Relaxed structures from a DFT study of a free-standing 0.67 nm thick (110) film of W (Im-3m); 3 atomic layers, with 7 N atoms/nm² adsorbed in an ordered layer on the top face

They can include metastable forms, forms that only their symmetry keeps from distorting, and reference structures, such as a clean host or a free molecule. Many lattices were held, and may come from another functional.

A film (1 N and 6 W atoms), relaxed in PBEsol:
7
Lattice="1.8318 2.5906 0 -3.6637 2.5906 0 0 0 19.5" pbc="T T F"
W -3.63 2.577 7.578
W -0.892 2.584 7.553
W -1.792 1.277 9.717
W -2.703 3.864 9.704
W -0.869 2.567 11.852
W -3.638 2.582 12.017
N 0.427 1.651 13.07

A film (1 N and 6 W atoms), relaxed in r2SCAN:
7
Lattice="1.8318 2.5906 0 -3.6637 2.5906 0 0 0 19.5" pbc="T T F"
W -3.628 2.575 7.55
W -0.89 2.582 7.529
W -1.791 1.277 9.718
W -2.705 3.865 9.696
W -0.871 2.569 11.87
W -3.641 2.584 12.032
N 0.429 1.649 13.096
